Relaxed structures: P4mm BaTiO3(100) on Fm-3m MgS(100)

4 cells of BaTiO3(100) on 5 of MgS(100), with [001] along [01-3]; the film is strained by +3.0% and +1.4% in the plane and −1.2% along its normal. The learned potential PET-MAD placed the film on the substrate, for up to three pairs of terminations. DFT then relaxed up to 6 Å on each side of the interface, with the rest of the substrate held and the rest of the film rigid, and the same atoms of each slab alone.

The interface (20 Ba, 35 Mg, 60 O, 35 S and 20 Ti atoms), relaxed in r2SCAN+rVV10:
170
Lattice="3.6629 7.3259 0 -7.3259 3.6629 0 0 0 50.4" pbc="T T F"
S -1.833 1.828 7.364
S -5.496 5.491 7.364
S -1.833 5.491 7.364
S 1.83 5.491 7.364
S -1.833 9.153 7.364
Mg -3.666 3.662 7.548
Mg -0.003 3.662 7.548
Mg -3.666 7.325 7.548
Mg -0.003 7.325 7.548
Mg 3.66 7.325 7.548
Mg -1.832 1.831 9.976
Mg -5.495 5.494 9.976
Mg -1.832 5.494 9.976
Mg 1.831 5.494 9.976
Mg -1.832 9.156 9.976
S -3.664 3.66 10.055
S -0.001 3.66 10.055
S -3.664 7.323 10.055
S -0.001 7.323 10.055
S -3.664 10.986 10.055
Mg 0 0 12.62
S -1.832 1.831 12.62
Mg -3.663 3.663 12.62
Mg 0 3.663 12.62
S -5.494 5.494 12.62
S -1.832 5.494 12.62
S 1.831 5.494 12.62
Mg -3.663 7.326 12.62
Mg 0 7.326 12.62
S -1.832 9.157 12.62
S 0 0 15.21
Mg -1.832 1.831 15.21
S -3.663 3.663 15.21
S 0 3.663 15.21
Mg -5.494 5.494 15.21
Mg -1.832 5.494 15.21
Mg 1.831 5.494 15.21
S -3.663 7.326 15.21
S 0 7.326 15.21
Mg -1.832 9.157 15.21
Mg 0 0 17.8
S -1.832 1.831 17.8
Mg -3.663 3.663 17.8
Mg 0 3.663 17.8
S -5.494 5.494 17.8
S -1.832 5.494 17.8
S 1.831 5.494 17.8
Mg -3.663 7.326 17.8
Mg 0 7.326 17.8
S -1.832 9.157 17.8
Mg -1.83 1.856 20.35
S -7.263 3.656 20.423
S -3.736 3.679 20.408
S 0.021 3.724 20.419
Mg -1.86 5.434 20.383
Mg -5.535 5.527 20.371
Mg 1.868 5.525 20.4
S -3.659 7.318 20.351
S -0.007 7.253 20.419
Mg -1.781 9.127 20.4
S -1.843 1.867 22.768
Mg -3.667 7.33 22.824
S -2.15 5.361 23.042
Mg 0.3 7.282 23.045
S -1.733 8.894 23.041
Mg -0.011 0.302 23.057
S 2.084 5.59 23.079
S -5.637 5.776 23.092
Mg -3.741 3.368 23.167
Mg -0.298 3.723 23.2
O 0.003 0.481 25.141
O 0.591 7.386 25.108
O -3.647 2.818 25.286
O -0.706 3.747 25.281
Ti -0.762 8.462 25.525
Ti -2.329 4.765 25.551
Ti -5.862 6.367 25.564
Ti -4.246 9.811 25.566
O 2.066 4.364 25.701
O -4.311 5.478 25.703
O -1.736 6.388 25.782
O -2.685 9.029 25.795
Ba -1.572 1.795 27.116
O 0.977 2.539 27.392
Ba -5.222 3.658 27.432
Ba 0.242 5.495 27.355
O 2.76 6.441 27.404
O -0.65 8.313 27.442
O -2.506 4.397 27.452
Ba -3.386 7.263 27.584
O 0.129 0.809 29.399
O -3.477 2.65 29.441
Ti 1.23 2.737 29.404
O -0.76 3.603 29.407
O 1.943 4.437 29.357
Ti -2.34 4.523 29.396
O -4.492 5.466 29.385
O -1.637 6.257 29.384
Ti 3.076 6.463 29.403
O 1.057 7.317 29.419
Ti -0.5 8.273 29.4
O -2.655 9.181 29.372
Ba -1.563 1.802 31.348
O 1.065 2.681 31.349
Ba -5.226 3.634 31.348
O -2.598 4.513 31.349
Ba 0.268 5.465 31.348
O 2.896 6.344 31.349
Ba -3.395 7.296 31.348
O -0.767 8.176 31.349
O 0.152 0.803 33.313
O -3.511 2.634 33.313
Ti 1.278 2.741 33.313
O -0.797 3.644 33.314
O 1.983 4.466 33.313
Ti -2.385 4.573 33.313
O -4.46 5.475 33.314
O -1.68 6.297 33.313
Ti 3.109 6.404 33.313
O 1.034 7.307 33.314
Ti -0.554 8.236 33.313
O -2.629 9.138 33.314
Ba -1.563 1.802 35.277
O 1.065 2.681 35.278
Ba -5.226 3.634 35.277
O -2.598 4.513 35.278
Ba 0.268 5.465 35.277
O 2.896 6.344 35.278
Ba -3.395 7.296 35.277
O -0.767 8.176 35.278
O 0.152 0.803 37.242
O -3.511 2.634 37.242
Ti 1.278 2.741 37.242
O -0.797 3.644 37.243
O 1.983 4.466 37.242
Ti -2.385 4.573 37.242
O -4.46 5.475 37.243
O -1.68 6.297 37.242
Ti 3.109 6.404 37.242
O 1.034 7.307 37.243
Ti -0.554 8.236 37.242
O -2.629 9.138 37.243
Ba -1.559 1.802 39.178
O 1.058 2.679 39.188
Ba -5.222 3.633 39.178
O -2.605 4.511 39.188
Ba 0.272 5.465 39.178
O 2.889 6.342 39.188
Ba -3.391 7.296 39.178
O -0.773 8.174 39.188
O 0.175 0.812 41.186
O -3.488 2.643 41.186
Ti 1.257 2.744 41.202
O -0.769 3.64 41.186
O 2.007 4.475 41.186
Ti -2.406 4.575 41.202
O -4.432 5.472 41.186
O -1.656 6.306 41.186
Ti 3.088 6.407 41.202
O 1.062 7.303 41.186
Ti -0.574 8.238 41.202
O -2.601 9.135 41.186
Ba -1.538 1.813 43.006
Ba -5.201 3.644 43.006
Ba 0.293 5.476 43.006
Ba -3.37 7.307 43.006
O 1.047 2.675 43.07
O -2.616 4.506 43.07
O 2.879 6.338 43.07
O -0.784 8.169 43.07

The strained slab of P4mm BaTiO3(100) alone (20 Ba, 60 O and 20 Ti atoms), relaxed in r2SCAN+rVV10:
100
Lattice="3.6629 7.3259 0 -7.3259 3.6629 0 0 0 30.72" pbc="T T F"
O 0.094 0.762 6.565
O -3.569 2.593 6.565
O -0.863 3.632 6.565
O 1.925 4.425 6.565
O -4.526 5.464 6.565
O -1.738 6.256 6.565
O 0.968 7.295 6.565
O -2.695 9.127 6.565
Ti 1.273 2.749 6.673
Ti -2.39 4.581 6.673
Ti 3.104 6.412 6.673
Ti -0.559 8.244 6.673
Ba -1.573 1.801 8.428
Ba -5.236 3.632 8.428
Ba 0.258 5.464 8.428
Ba -3.405 7.295 8.428
O 1.06 2.679 8.524
O -2.603 4.51 8.524
O 2.892 6.342 8.524
O -0.771 8.173 8.524
O 0.157 0.793 10.487
O -3.506 2.624 10.487
Ti 1.29 2.755 10.504
O -0.794 3.645 10.488
O 1.988 4.456 10.487
Ti -2.372 4.587 10.504
O -4.457 5.476 10.488
O -1.675 6.287 10.487
Ti 3.122 6.418 10.504
O 1.037 7.308 10.488
Ti -0.541 8.25 10.504
O -2.626 9.139 10.488
Ba -1.559 1.804 12.442
O 1.069 2.683 12.443
Ba -5.222 3.635 12.442
O -2.594 4.514 12.443
Ba 0.273 5.467 12.442
O 2.901 6.346 12.443
Ba -3.39 7.298 12.442
O -0.762 8.177 12.443
O 0.156 0.804 14.406
O -3.507 2.636 14.406
Ti 1.282 2.743 14.407
O -0.792 3.646 14.407
O 1.988 4.467 14.406
Ti -2.381 4.574 14.407
O -4.455 5.477 14.407
O -1.675 6.299 14.406
Ti 3.114 6.406 14.407
O 1.039 7.308 14.407
Ti -0.549 8.238 14.407
O -2.624 9.14 14.407
Ba -1.559 1.804 16.371
O 1.069 2.683 16.372
Ba -5.222 3.635 16.371
O -2.594 4.514 16.372
Ba 0.273 5.467 16.371
O 2.901 6.346 16.372
Ba -3.39 7.298 16.371
O -0.762 8.177 16.372
O 0.156 0.804 18.335
O -3.507 2.636 18.335
Ti 1.282 2.743 18.335
O -0.792 3.646 18.336
O 1.988 4.467 18.335
Ti -2.381 4.574 18.335
O -4.455 5.477 18.336
O -1.675 6.299 18.335
Ti 3.114 6.406 18.335
O 1.039 7.308 18.336
Ti -0.549 8.238 18.335
O -2.624 9.14 18.336
Ba -1.555 1.803 20.272
O 1.063 2.681 20.281
Ba -5.218 3.635 20.272
O -2.6 4.513 20.281
Ba 0.277 5.466 20.272
O 2.894 6.344 20.281
Ba -3.386 7.298 20.272
O -0.769 8.175 20.281
O 0.18 0.813 22.28
O -3.483 2.645 22.28
Ti 1.262 2.745 22.295
O -0.764 3.642 22.28
O 2.011 4.476 22.28
Ti -2.401 4.577 22.295
O -4.427 5.474 22.28
O -1.652 6.308 22.28
Ti 3.093 6.408 22.295
O 1.067 7.305 22.28
Ti -0.57 8.24 22.295
O -2.596 9.136 22.28
Ba -1.533 1.815 24.099
Ba -5.196 3.646 24.099
Ba 0.298 5.478 24.099
Ba -3.365 7.309 24.099
O 1.052 2.676 24.163
O -2.611 4.508 24.163
O 2.883 6.339 24.163
O -0.78 8.171 24.163

The interface (20 Ba, 35 Mg, 60 O, 35 S and 20 Ti atoms), relaxed in r2SCAN+rVV10:
170
Lattice="3.6629 7.3259 0 -7.3259 3.6629 0 0 0 50.4" pbc="T T F"
S -1.833 1.828 6.96
S -5.496 5.491 6.96
S -1.833 5.491 6.96
S 1.83 5.491 6.96
S -1.833 9.153 6.96
Mg -3.666 3.662 7.144
Mg -0.003 3.662 7.144
Mg -3.666 7.325 7.144
Mg -0.003 7.325 7.144
Mg 3.66 7.325 7.144
Mg -1.832 1.831 9.572
Mg -5.495 5.494 9.572
Mg -1.832 5.494 9.572
Mg 1.831 5.494 9.572
Mg -1.832 9.156 9.572
S -3.664 3.66 9.651
S -0.001 3.66 9.651
S -3.664 7.323 9.651
S -0.001 7.323 9.651
S -3.664 10.986 9.651
Mg 0 0 12.215
S -1.832 1.831 12.215
Mg -3.663 3.663 12.215
Mg 0 3.663 12.215
S -5.494 5.494 12.215
S -1.832 5.494 12.215
S 1.831 5.494 12.215
Mg -3.663 7.326 12.215
Mg 0 7.326 12.215
S -1.832 9.157 12.215
S 0 0 14.805
Mg -1.832 1.831 14.805
S -3.663 3.663 14.805
S 0 3.663 14.805
Mg -5.494 5.494 14.805
Mg -1.832 5.494 14.805
Mg 1.831 5.494 14.805
S -3.663 7.326 14.805
S 0 7.326 14.805
Mg -1.832 9.157 14.805
Mg 0 0 17.395
S -1.832 1.831 17.395
Mg -3.663 3.663 17.395
Mg 0 3.663 17.395
S -5.494 5.494 17.395
S -1.832 5.494 17.395
S 1.831 5.494 17.395
Mg -3.663 7.326 17.395
Mg 0 7.326 17.395
S -1.832 9.157 17.395
Mg -1.83 1.831 20.021
S -3.69 3.649 19.967
S -7.299 3.674 19.969
S -0.012 3.691 19.966
Mg -1.895 5.532 20.037
Mg 1.892 5.46 20.037
Mg -5.458 5.557 20.036
S -3.664 7.328 19.962
S 0.013 7.301 19.97
Mg -1.868 9.095 20.038
Mg -3.701 3.639 22.409
Mg -7.282 3.686 22.414
Mg -0.027 3.708 22.408
Mg 0.02 7.289 22.417
S -1.825 1.834 22.629
S -5.525 5.516 22.716
S -1.86 5.467 22.716
S 1.848 5.528 22.727
S -1.8 9.134 22.729
Mg -3.678 7.326 23.523
O -3.728 7.309 25.473
O -1.952 1.805 25.945
Ba 0.939 2.717 25.883
O -5.641 3.64 25.919
Ba -2.673 4.596 25.898
O -0.105 5.459 25.915
Ba 2.721 6.43 25.905
Ba -0.922 8.3 25.927
Ti -5.411 3.732 27.735
O 1.768 4.564 27.72
O -4.647 5.484 27.715
Ti 0.101 5.51 27.734
O -1.986 6.441 27.722
O -2.862 9.055 27.726
O -0.093 0.947 27.803
Ti -1.737 1.874 27.755
O -3.785 2.785 27.791
O -0.985 3.613 27.797
O 0.844 7.243 27.797
Ti -3.609 7.355 27.819
O -3.751 7.306 29.706
O -1.948 1.809 29.788
Ba 0.907 2.756 29.773
O -5.606 3.645 29.769
Ba -2.724 4.57 29.767
O -0.107 5.466 29.771
Ba 2.756 6.449 29.767
Ba -0.882 8.261 29.762
O -0.133 0.943 31.712
Ti -1.721 1.872 31.711
O -3.796 2.774 31.712
O -1.016 3.596 31.711
Ti -5.384 3.703 31.711
O 1.699 4.606 31.712
O -4.679 5.428 31.711
Ti 0.11 5.535 31.711
O -1.964 6.437 31.712
O 0.816 7.259 31.711
Ti -3.553 7.366 31.711
O -2.847 9.091 31.711
O -1.934 1.812 33.676
Ba 0.932 2.764 33.675
O -5.597 3.643 33.676
Ba -2.731 4.595 33.675
O -0.103 5.474 33.676
Ba 2.764 6.427 33.675
O -3.766 7.306 33.676
Ba -0.899 8.258 33.675
O -0.133 0.943 35.641
Ti -1.721 1.872 35.64
O -3.796 2.774 35.641
O -1.016 3.596 35.64
Ti -5.384 3.703 35.64
O 1.699 4.606 35.641
O -4.679 5.428 35.64
Ti 0.11 5.535 35.64
O -1.964 6.437 35.641
O 0.816 7.259 35.64
Ti -3.553 7.366 35.64
O -2.847 9.091 35.64
O -1.934 1.812 37.605
Ba 0.932 2.764 37.604
O -5.597 3.643 37.605
Ba -2.731 4.595 37.604
O -0.103 5.474 37.605
Ba 2.764 6.427 37.604
O -3.766 7.306 37.605
Ba -0.899 8.258 37.604
Ti -1.71 1.883 39.544
Ti -5.373 3.715 39.544
Ti 0.121 5.546 39.544
Ti -3.542 7.378 39.544
O -0.141 0.941 39.56
O -3.804 2.772 39.56
O -1.02 3.582 39.559
O 1.691 4.603 39.56
O -4.683 5.414 39.559
O -1.972 6.435 39.56
O 0.811 7.245 39.559
O -2.851 9.077 39.559
O -1.941 1.81 41.52
O -5.604 3.641 41.52
O -0.11 5.473 41.52
O -3.773 7.304 41.52
Ba 0.924 2.763 41.619
Ba -2.739 4.595 41.619
Ba 2.756 6.426 41.619
Ba -0.907 8.258 41.619
Ti -1.728 1.88 43.377
Ti -5.39 3.712 43.377
Ti 0.104 5.543 43.377
Ti -3.559 7.375 43.377
O -0.203 0.931 43.491
O -3.866 2.763 43.491
O -1.077 3.551 43.491
O 1.628 4.594 43.491
O -4.74 5.383 43.491
O -2.035 6.426 43.491
O 0.754 7.214 43.491
O -2.909 9.046 43.491

The strained slab of P4mm BaTiO3(100) alone (20 Ba, 60 O and 20 Ti atoms), relaxed in r2SCAN+rVV10:
100
Lattice="3.6629 7.3259 0 -7.3259 3.6629 0 0 0 30.72" pbc="T T F"
O -1.949 1.804 6.551
Ba 0.948 2.771 6.62
O -5.611 3.635 6.552
Ba -2.715 4.603 6.62
O -0.117 5.467 6.552
Ba 2.78 6.433 6.62
O -3.78 7.298 6.552
Ba -0.884 8.265 6.62
O -0.106 0.938 8.441
Ti -1.747 1.871 8.422
O -3.768 2.769 8.441
O -0.994 3.603 8.44
Ti -5.409 3.703 8.423
O 1.726 4.601 8.44
O -4.657 5.434 8.44
Ti 0.085 5.535 8.422
O -1.937 6.432 8.441
O 0.838 7.266 8.44
Ti -3.578 7.366 8.423
O -2.825 9.097 8.441
O -1.94 1.808 10.434
O -5.602 3.64 10.433
O -0.108 5.471 10.434
O -3.771 7.303 10.434
Ba 0.931 2.762 10.453
Ba -2.732 4.593 10.453
Ba 2.762 6.425 10.453
Ba -0.9 8.256 10.454
O -0.135 0.941 12.385
Ti -1.723 1.87 12.384
O -3.798 2.773 12.385
O -1.018 3.595 12.384
Ti -5.386 3.702 12.384
O 1.697 4.604 12.385
O -4.681 5.426 12.384
Ti 0.108 5.533 12.384
O -1.966 6.436 12.385
O 0.814 7.258 12.384
Ti -3.555 7.365 12.384
O -2.849 9.089 12.384
O -1.936 1.81 14.35
Ba 0.93 2.763 14.349
O -5.599 3.642 14.35
Ba -2.733 4.594 14.349
O -0.105 5.473 14.35
Ba 2.762 6.425 14.349
O -3.768 7.305 14.35
Ba -0.901 8.257 14.349
O -0.135 0.941 16.314
Ti -1.723 1.87 16.313
O -3.798 2.773 16.314
O -1.018 3.595 16.313
Ti -5.386 3.702 16.313
O 1.697 4.604 16.314
O -4.681 5.426 16.313
Ti 0.108 5.533 16.313
O -1.966 6.436 16.314
O 0.814 7.258 16.313
Ti -3.555 7.365 16.313
O -2.849 9.089 16.313
O -1.936 1.81 18.279
Ba 0.93 2.763 18.278
O -5.599 3.642 18.279
Ba -2.733 4.594 18.278
O -0.105 5.473 18.279
Ba 2.762 6.425 18.278
O -3.768 7.305 18.279
Ba -0.901 8.257 18.278
O -0.143 0.939 20.233
Ti -1.712 1.882 20.218
O -3.806 2.771 20.233
O -1.022 3.581 20.233
Ti -5.375 3.714 20.218
O 1.689 4.602 20.233
O -4.685 5.412 20.233
Ti 0.119 5.545 20.218
O -1.974 6.434 20.233
O 0.81 7.244 20.233
Ti -3.544 7.377 20.218
O -2.853 9.075 20.233
O -1.943 1.808 22.193
O -5.606 3.64 22.193
O -0.112 5.471 22.193
O -3.775 7.303 22.193
Ba 0.922 2.762 22.292
Ba -2.741 4.594 22.292
Ba 2.754 6.425 22.292
Ba -0.909 8.257 22.292
Ti -1.73 1.879 24.051
Ti -5.392 3.711 24.051
Ti 0.102 5.542 24.051
Ti -3.561 7.373 24.051
O -0.205 0.93 24.164
O -3.868 2.761 24.164
O -1.08 3.55 24.164
O 1.626 4.593 24.164
O -4.742 5.381 24.164
O -2.037 6.424 24.164
O 0.752 7.213 24.164
O -2.911 9.044 24.164
